Relaxed structures: Pm-3m TiRu(111) on P63mc CdS(0001)B

4 cells of TiRu(111) on 4 of CdS(0001)B, with [1-10] along [11-20]; the film is strained by −4.2% and −4.2% in the plane and +4.6% along its normal. The learned potential PET-MAD placed the film on the substrate, for up to three pairs of terminations. DFT then relaxed up to 6 Å on each side of the interface, with the rest of the substrate held and the rest of the film rigid, and the same atoms of each slab alone.

The interface (28 Cd, 28 Ru, 28 S and 28 Ti atoms), relaxed in r2SCAN+rVV10:
112
Lattice="8.2985 0 0 4.1492 7.1867 0 0 0 50.4" pbc="T T F"
S 6.231 3.59 7.402
Cd 6.233 1.442 8.899
Cd 4.374 4.672 8.891
Cd 8.091 4.669 8.885
S 10.378 5.995 9.487
Cd 2.078 1.209 9.921
S 4.162 2.407 10.054
S 8.299 2.41 10.059
S 6.234 5.991 10.051
Cd 10.372 5.987 12.16
Cd 4.175 2.408 12.569
Cd 8.274 2.408 12.572
Cd 6.224 5.958 12.566
S 2.075 1.198 13.296
S 6.224 1.198 13.296
S 4.149 4.791 13.296
S 8.299 4.791 13.296
Cd 2.075 1.198 15.837
Cd 6.224 1.198 15.837
Cd 4.149 4.791 15.837
Cd 8.299 4.791 15.837
S 4.149 2.396 16.676
S 8.298 2.396 16.676
S 6.224 5.989 16.676
S 10.373 5.989 16.676
Cd 4.149 2.396 19.217
Cd 8.298 2.396 19.217
Cd 6.224 5.989 19.217
Cd 10.373 5.989 19.217
S 2.075 1.198 20.057
S 6.224 1.198 20.057
S 4.149 4.791 20.057
S 8.299 4.791 20.057
Cd 2.075 1.198 22.597
Cd 6.224 1.198 22.597
Cd 4.149 4.791 22.597
Cd 8.299 4.791 22.597
S 4.149 2.396 23.437
S 8.298 2.396 23.437
S 6.224 5.989 23.437
S 10.373 5.989 23.437
Cd 10.357 5.981 25.911
Cd 4.157 2.403 25.993
Cd 8.263 2.402 25.993
Cd 6.211 5.955 25.993
S 2.063 1.191 26.757
S 6.212 1.157 26.817
S 4.106 4.804 26.819
S 8.317 4.802 26.825
Cd 6.199 0.54 29.305
Cd 2.061 1.192 29.265
Cd 3.565 5.108 29.308
Cd 8.843 5.11 29.315
S 4.267 2.469 29.724
S 8.137 2.455 29.726
S 6.196 5.821 29.724
Ru 0.029 0.028 31.195
Ru 4.098 0.03 31.194
Ru 2.067 3.546 31.194
Ru 6.21 3.594 31.225
Ti 10.358 5.989 31.723
Ti 4.141 2.4 32.068
Ti 8.279 2.403 32.066
Ti 6.211 5.984 32.063
Ru 6.211 1.195 32.949
Ru 4.132 4.797 32.948
Ru 8.292 4.797 32.944
Ru 2.061 1.2 33.026
Ti 6.211 3.596 33.828
Ti 10.362 3.626 33.792
Ti 8.312 7.175 33.792
Ti 12.411 7.175 33.793
Ru 10.365 5.994 34.749
Ru 4.144 2.402 34.794
Ru 8.284 2.404 34.794
Ru 6.215 5.987 34.794
Ti 2.066 1.202 35.665
Ti 6.218 1.198 35.671
Ti 4.138 4.8 35.672
Ti 8.299 4.801 35.67
Ru 4.144 0.007 36.606
Ru 8.293 0.007 36.606
Ru 6.219 3.6 36.606
Ru 10.368 3.6 36.606
Ti 4.144 2.402 37.531
Ti 8.293 2.402 37.531
Ti 6.219 5.996 37.531
Ti 10.368 5.996 37.531
Ru 2.07 1.206 38.438
Ru 6.219 1.206 38.438
Ru 4.144 4.799 38.438
Ru 8.293 4.799 38.438
Ti 4.145 0.007 39.384
Ti 8.294 0.007 39.384
Ti 6.219 3.6 39.384
Ti 10.368 3.6 39.384
Ru 4.144 2.404 40.273
Ru 8.293 2.404 40.273
Ru 6.218 5.997 40.273
Ru 10.367 5.997 40.273
Ti 2.07 1.206 41.283
Ti 6.219 1.206 41.283
Ti 4.145 4.799 41.283
Ti 8.294 4.799 41.283
Ru 4.145 0.008 42.059
Ru 8.295 0.008 42.059
Ru 6.22 3.601 42.059
Ru 10.369 3.601 42.059
Ti 4.144 2.406 42.994
Ti 8.293 2.406 42.994
Ti 6.219 6 42.994
Ti 10.368 6 42.994

The slab of P63mc CdS(0001)B alone (28 Cd and 28 S atoms), relaxed in r2SCAN+rVV10:
56
Lattice="8.2985 0 0 4.1492 7.1867 0 0 0 36" pbc="T T F"
S 6.231 3.59 6.558
Cd 4.374 4.672 8.047
Cd 8.091 4.669 8.041
Cd 6.233 1.442 8.055
S 10.378 5.995 8.643
Cd 2.078 1.209 9.076
S 4.162 2.407 9.21
S 8.299 2.41 9.215
S 6.234 5.991 9.207
Cd 10.372 5.987 11.316
Cd 4.175 2.408 11.725
Cd 8.274 2.408 11.727
Cd 6.224 5.958 11.721
S 2.075 1.198 12.452
S 6.224 1.198 12.452
S 4.149 4.791 12.452
S 8.299 4.791 12.452
Cd 2.075 1.198 14.992
Cd 6.224 1.198 14.992
Cd 4.149 4.791 14.992
Cd 8.299 4.791 14.992
S 4.149 2.396 15.832
S 8.298 2.396 15.832
S 6.224 5.989 15.832
S 10.373 5.989 15.832
Cd 4.149 2.396 18.373
Cd 8.298 2.396 18.373
Cd 6.224 5.989 18.373
Cd 10.373 5.989 18.373
S 2.075 1.198 19.212
S 6.224 1.198 19.212
S 4.149 4.791 19.212
S 8.299 4.791 19.212
Cd 2.075 1.198 21.753
Cd 6.224 1.198 21.753
Cd 4.149 4.791 21.753
Cd 8.299 4.791 21.753
S 4.149 2.396 22.593
S 8.298 2.396 22.593
S 6.224 5.989 22.593
S 10.373 5.989 22.593
Cd 4.135 2.383 25.126
Cd 8.294 2.384 25.126
Cd 6.215 5.986 25.126
Cd 10.364 5.981 25.123
S 2.066 1.19 25.912
S 6.216 1.182 25.981
S 4.135 4.787 25.98
S 8.299 4.787 25.981
Cd 2.061 1.184 28.463
Cd 6.209 1.659 28.471
Cd 4.546 4.542 28.469
Cd 7.878 4.542 28.468
S 4.075 2.35 29.457
S 8.342 2.349 29.458
S 6.212 6.041 29.458

The strained slab of Pm-3m TiRu(111) alone (28 Ru and 28 Ti atoms), relaxed in r2SCAN+rVV10:
56
Lattice="8.2985 0 0 4.1492 7.1867 0 0 0 25.6" pbc="T T F"
Ru 6.184 3.583 6.954
Ru 10.333 3.583 6.954
Ru 8.258 7.176 6.954
Ru 12.407 7.176 6.954
Ti 4.123 2.393 7.658
Ti 8.273 2.393 7.658
Ti 6.198 5.987 7.658
Ti 10.347 5.987 7.658
Ru 2.044 1.193 8.618
Ru 6.194 1.193 8.618
Ru 4.119 4.786 8.618
Ru 8.268 4.786 8.618
Ti 6.193 3.588 9.462
Ti 10.342 3.588 9.462
Ti 8.267 7.181 9.462
Ti 12.416 7.181 9.462
Ru 4.123 2.393 10.425
Ru 8.273 2.393 10.425
Ru 6.198 5.987 10.425
Ru 10.347 5.987 10.425
Ti 2.047 1.194 11.332
Ti 6.196 1.194 11.332
Ti 4.122 4.788 11.332
Ti 8.271 4.788 11.332
Ru 4.129 0.001 12.258
Ru 8.279 0.001 12.258
Ru 6.204 3.595 12.258
Ru 10.353 3.595 12.258
Ti 4.129 2.397 13.183
Ti 8.279 2.397 13.183
Ti 6.204 5.99 13.183
Ti 10.353 5.99 13.183
Ru 2.055 1.2 14.09
Ru 6.204 1.2 14.09
Ru 4.129 4.793 14.09
Ru 8.279 4.793 14.09
Ti 4.13 0.001 15.036
Ti 8.279 0.001 15.036
Ti 6.205 3.595 15.036
Ti 10.354 3.595 15.036
Ru 4.129 2.398 15.925
Ru 8.278 2.398 15.925
Ru 6.203 5.991 15.925
Ru 10.353 5.991 15.925
Ti 2.055 1.2 16.936
Ti 6.205 1.2 16.936
Ti 4.13 4.794 16.936
Ti 8.279 4.794 16.936
Ru 4.131 0.002 17.711
Ru 8.28 0.002 17.711
Ru 6.205 3.596 17.711
Ru 10.355 3.596 17.711
Ti 4.13 2.401 18.646
Ti 8.279 2.401 18.646
Ti 6.204 5.994 18.646
Ti 10.353 5.994 18.646

The interface (28 Cd, 28 Ru, 28 S and 28 Ti atoms), relaxed in r2SCAN+rVV10:
112
Lattice="8.2985 0 0 4.1492 7.1867 0 0 0 50.4" pbc="T T F"
S 6.231 3.59 7.427
Cd 6.233 1.442 8.924
Cd 4.374 4.672 8.916
Cd 8.091 4.669 8.91
S 10.378 5.995 9.512
Cd 2.078 1.209 9.946
S 4.162 2.407 10.079
S 8.299 2.41 10.084
S 6.234 5.991 10.077
Cd 10.372 5.987 12.185
Cd 4.175 2.408 12.594
Cd 8.274 2.408 12.597
Cd 6.224 5.958 12.591
S 2.075 1.198 13.321
S 6.224 1.198 13.321
S 4.149 4.791 13.321
S 8.299 4.791 13.321
Cd 2.075 1.198 15.862
Cd 6.224 1.198 15.862
Cd 4.149 4.791 15.862
Cd 8.299 4.791 15.862
S 4.149 2.396 16.701
S 8.298 2.396 16.701
S 6.224 5.989 16.701
S 10.373 5.989 16.701
Cd 4.149 2.396 19.242
Cd 8.298 2.396 19.242
Cd 6.224 5.989 19.242
Cd 10.373 5.989 19.242
S 2.075 1.198 20.082
S 6.224 1.198 20.082
S 4.149 4.791 20.082
S 8.299 4.791 20.082
Cd 2.075 1.198 22.622
Cd 6.224 1.198 22.622
Cd 4.149 4.791 22.622
Cd 8.299 4.791 22.622
S 4.149 2.396 23.462
S 8.298 2.396 23.462
S 6.224 5.989 23.462
S 10.373 5.989 23.462
Cd 4.23 2.437 26.01
Cd 8.211 2.437 26.01
Cd 6.221 5.885 26.01
Cd 10.373 5.984 25.956
S 2.073 1.192 26.529
S 6.222 1.155 26.92
S 4.115 4.803 26.919
S 8.334 4.806 26.919
Cd 2.062 1.179 28.954
Cd 6.229 0.519 29.443
Cd 3.572 5.119 29.443
Cd 8.876 5.114 29.438
S 4.288 2.465 29.988
S 8.14 2.479 29.987
S 6.226 5.792 29.987
Ti 0.355 0.194 31.145
Ti 3.795 0.178 31.144
Ti 2.062 3.181 31.145
Ti 6.207 3.572 31.315
Ru 10.361 5.97 31.777
Ru 4.19 2.407 32.328
Ru 8.245 2.404 32.333
Ru 6.215 5.921 32.334
Ti 6.215 1.097 33.047
Ti 4.068 4.816 33.048
Ti 8.362 4.816 33.047
Ti 2.069 1.183 33.184
Ru 10.365 3.589 34.004
Ru 8.301 7.164 34.004
Ru 12.422 7.16 34.003
Ru 6.213 3.575 34.052
Ti 10.365 5.972 34.932
Ti 4.159 2.389 34.994
Ti 8.269 2.389 34.99
Ti 6.214 5.949 34.99
Ru 2.064 1.18 35.876
Ru 6.214 1.173 35.868
Ru 4.133 4.777 35.868
Ru 8.295 4.777 35.866
Ti 2.064 3.575 36.799
Ti 6.213 3.575 36.799
Ti 4.138 7.169 36.799
Ti 8.288 7.169 36.799
Ru 4.138 2.377 37.724
Ru 8.288 2.377 37.724
Ru 6.213 5.971 37.724
Ru 10.362 5.971 37.724
Ti 2.064 1.18 38.651
Ti 6.213 1.18 38.651
Ti 4.139 4.773 38.651
Ti 8.288 4.773 38.651
Ru 2.064 3.576 39.559
Ru 6.213 3.576 39.559
Ru 4.139 7.17 39.559
Ru 8.288 7.17 39.559
Ti 4.139 2.378 40.531
Ti 8.289 2.378 40.531
Ti 6.214 5.972 40.531
Ti 10.363 5.972 40.531
Ru 2.063 1.18 41.34
Ru 6.213 1.18 41.34
Ru 4.138 4.774 41.34
Ru 8.287 4.774 41.34
Ti 2.065 3.578 42.367
Ti 6.215 3.578 42.367
Ti 4.14 7.171 42.367
Ti 8.289 7.171 42.367
Ru 4.14 2.378 43.026
Ru 8.289 2.378 43.026
Ru 6.214 5.972 43.026
Ru 10.364 5.972 43.026

The strained slab of Pm-3m TiRu(111) alone (28 Ru and 28 Ti atoms), relaxed in r2SCAN+rVV10:
56
Lattice="8.2985 0 0 4.1492 7.1867 0 0 0 25.6" pbc="T T F"
Ti 6.2 3.562 6.975
Ti 10.349 3.562 6.975
Ti 8.275 7.155 6.975
Ti 12.424 7.155 6.975
Ru 4.125 2.364 7.883
Ru 8.274 2.364 7.883
Ru 6.199 5.958 7.883
Ru 10.349 5.958 7.883
Ti 2.058 1.171 8.662
Ti 6.207 1.171 8.662
Ti 4.132 4.765 8.662
Ti 8.282 4.765 8.662
Ru 2.062 3.569 9.662
Ru 6.211 3.569 9.662
Ru 4.136 7.162 9.662
Ru 8.286 7.162 9.662
Ti 4.144 2.376 10.569
Ti 8.293 2.376 10.569
Ti 6.218 5.969 10.569
Ti 10.367 5.969 10.569
Ru 2.069 1.178 11.511
Ru 6.218 1.178 11.511
Ru 4.144 4.771 11.511
Ru 8.293 4.771 11.511
Ti 2.071 3.575 12.417
Ti 6.22 3.575 12.417
Ti 4.145 7.168 12.417
Ti 8.294 7.168 12.417
Ru 4.145 2.377 13.342
Ru 8.294 2.377 13.342
Ru 6.22 5.97 13.342
Ru 10.369 5.97 13.342
Ti 2.071 1.179 14.27
Ti 6.22 1.179 14.27
Ti 4.145 4.772 14.27
Ti 8.295 4.772 14.27
Ru 2.071 3.575 15.177
Ru 6.22 3.575 15.177
Ru 4.145 7.169 15.177
Ru 8.295 7.169 15.177
Ti 4.146 2.378 16.15
Ti 8.295 2.378 16.15
Ti 6.221 5.971 16.15
Ti 10.37 5.971 16.15
Ru 2.07 1.179 16.958
Ru 6.219 1.179 16.958
Ru 4.145 4.773 16.958
Ru 8.294 4.773 16.958
Ti 2.072 3.577 17.986
Ti 6.221 3.577 17.986
Ti 4.147 7.17 17.986
Ti 8.296 7.17 17.986
Ru 4.146 2.378 18.645
Ru 8.296 2.378 18.645
Ru 6.221 5.971 18.645
Ru 10.37 5.971 18.645
